Relaxed structures: Im-3m Fe(110) on P4/mmm CoPt(101)

9 cells of Fe(110) on 4 of CoPt(101), with [1-13] along [10-1]; the film is strained by −1.0% and −4.9% in the plane and +3.2% along its normal. The learned potential PET-MAD placed the film on the substrate, for up to three pairs of terminations. DFT then relaxed up to 6 Å on each side of the interface, with the rest of the substrate held and the rest of the film rigid, and the same atoms of each slab alone.

The interface (Co24Fe54Pt24), relaxed in r2SCAN+rVV10:
102
Lattice="0 4.573 0 -10.6875 0 0 0 0 38.4" pbc="T T F"
Co -8.016 1.34 7.516
Co -5.344 1.34 7.516
Co -2.672 1.34 7.516
Co 0 1.34 7.516
Pt -9.352 3.627 7.516
Pt -6.68 3.627 7.516
Pt -4.008 3.627 7.516
Pt -1.336 3.627 7.516
Pt -9.352 0.615 9.684
Pt -6.68 0.615 9.684
Pt -4.008 0.615 9.684
Pt -1.336 0.615 9.684
Co -8.016 2.901 9.684
Co -5.344 2.901 9.684
Co -2.672 2.901 9.684
Co 0 2.901 9.684
Pt -9.352 2.176 11.852
Pt -6.68 2.176 11.852
Pt -4.008 2.176 11.852
Pt -1.336 2.176 11.852
Co -8.016 4.463 11.852
Co -5.344 4.463 11.852
Co -2.672 4.463 11.852
Co 0 4.463 11.852
Co -8.009 1.398 14.007
Co -5.34 1.419 14.024
Co -2.671 1.418 14.023
Co -0.002 1.399 14.008
Pt -9.355 3.69 14.01
Pt -6.68 3.71 14.025
Pt -4.005 3.717 14.031
Pt -1.335 3.698 14.02
Pt -9.363 0.659 16.165
Pt -6.679 0.704 16.198
Pt -4.004 0.72 16.206
Pt -1.339 0.676 16.183
Co -8.042 2.969 16.156
Co -5.33 3.002 16.168
Co -2.654 2.978 16.188
Co -0.008 2.962 16.192
Pt -9.334 2.213 18.335
Pt -6.659 2.389 18.328
Co -8.051 4.533 18.336
Co -5.306 0.074 18.406
Pt -1.323 2.222 18.379
Pt -3.994 2.374 18.372
Co -0.056 4.462 18.367
Co -2.674 4.564 18.408
Fe -9.203 0.287 20.457
Fe -0.876 0.783 20.504
Fe -3.235 1.234 20.499
Fe -5.607 1.733 20.517
Fe -8.01 2.304 20.52
Fe -10.416 2.867 20.509
Fe -2.095 3.35 20.501
Fe -4.446 3.801 20.512
Fe -6.809 4.307 20.456
Fe -9.789 1.548 22.545
Fe -2.668 0.009 22.566
Fe -5.043 0.503 22.562
Fe -7.415 1.017 22.553
Fe -1.48 2.051 22.553
Fe -3.854 2.538 22.555
Fe -6.234 3.045 22.55
Fe -8.61 3.577 22.556
Fe -0.294 4.09 22.563
Fe -9.201 0.266 24.601
Fe -0.887 0.775 24.606
Fe -3.262 1.28 24.608
Fe -5.638 1.786 24.603
Fe -8.014 2.297 24.601
Fe -10.39 2.808 24.603
Fe -2.077 3.314 24.607
Fe -4.452 3.819 24.605
Fe -6.827 4.328 24.602
Fe -2.67 0.011 26.665
Fe -5.045 0.519 26.665
Fe -7.42 1.028 26.665
Fe -9.795 1.536 26.665
Fe -1.483 2.044 26.665
Fe -3.858 2.552 26.665
Fe -6.233 3.06 26.665
Fe -8.608 3.568 26.665
Fe -0.295 4.076 26.665
Fe -9.202 0.265 28.749
Fe -0.889 0.773 28.749
Fe -3.264 1.282 28.749
Fe -5.639 1.79 28.749
Fe -8.014 2.298 28.749
Fe -10.389 2.806 28.749
Fe -2.077 3.314 28.749
Fe -4.452 3.822 28.749
Fe -6.827 4.33 28.749
Fe -2.67 0.011 30.832
Fe -5.045 0.519 30.832
Fe -7.42 1.028 30.832
Fe -9.795 1.536 30.832
Fe -1.483 2.044 30.832
Fe -3.858 2.552 30.832
Fe -6.233 3.06 30.832
Fe -8.608 3.568 30.832
Fe -0.295 4.076 30.832

The strained slab of Im-3m Fe(110) alone (Fe54), relaxed in r2SCAN+rVV10:
54
Lattice="0 4.573 0 -10.6875 0 0 0 0 24" pbc="T T F"
Fe -9.206 0.274 6.856
Fe -0.894 0.782 6.856
Fe -3.269 1.29 6.856
Fe -5.644 1.799 6.856
Fe -8.019 2.307 6.856
Fe -10.394 2.815 6.856
Fe -2.081 3.323 6.856
Fe -4.456 3.831 6.856
Fe -6.831 4.339 6.856
Fe -2.675 0.02 8.901
Fe -5.05 0.528 8.901
Fe -7.425 1.036 8.901
Fe -9.8 1.545 8.901
Fe -1.487 2.053 8.901
Fe -3.862 2.561 8.901
Fe -6.237 3.069 8.901
Fe -8.612 3.577 8.901
Fe -0.3 4.085 8.901
Fe -9.206 0.274 10.965
Fe -0.894 0.782 10.965
Fe -3.269 1.29 10.965
Fe -5.644 1.799 10.965
Fe -8.019 2.307 10.965
Fe -10.394 2.815 10.965
Fe -2.081 3.323 10.965
Fe -4.456 3.831 10.965
Fe -6.831 4.339 10.965
Fe -2.675 0.02 13.042
Fe -5.05 0.528 13.042
Fe -7.425 1.036 13.042
Fe -9.8 1.545 13.042
Fe -1.487 2.053 13.042
Fe -3.862 2.561 13.042
Fe -6.237 3.069 13.042
Fe -8.612 3.577 13.042
Fe -0.3 4.085 13.042
Fe -9.206 0.274 15.125
Fe -0.894 0.782 15.125
Fe -3.269 1.29 15.125
Fe -5.644 1.799 15.125
Fe -8.019 2.307 15.125
Fe -10.394 2.815 15.125
Fe -2.081 3.323 15.125
Fe -4.456 3.831 15.125
Fe -6.831 4.339 15.125
Fe -2.675 0.02 17.209
Fe -5.05 0.528 17.209
Fe -7.425 1.036 17.209
Fe -9.8 1.545 17.209
Fe -1.487 2.053 17.209
Fe -3.862 2.561 17.209
Fe -6.237 3.069 17.209
Fe -8.612 3.577 17.209
Fe -0.3 4.085 17.209
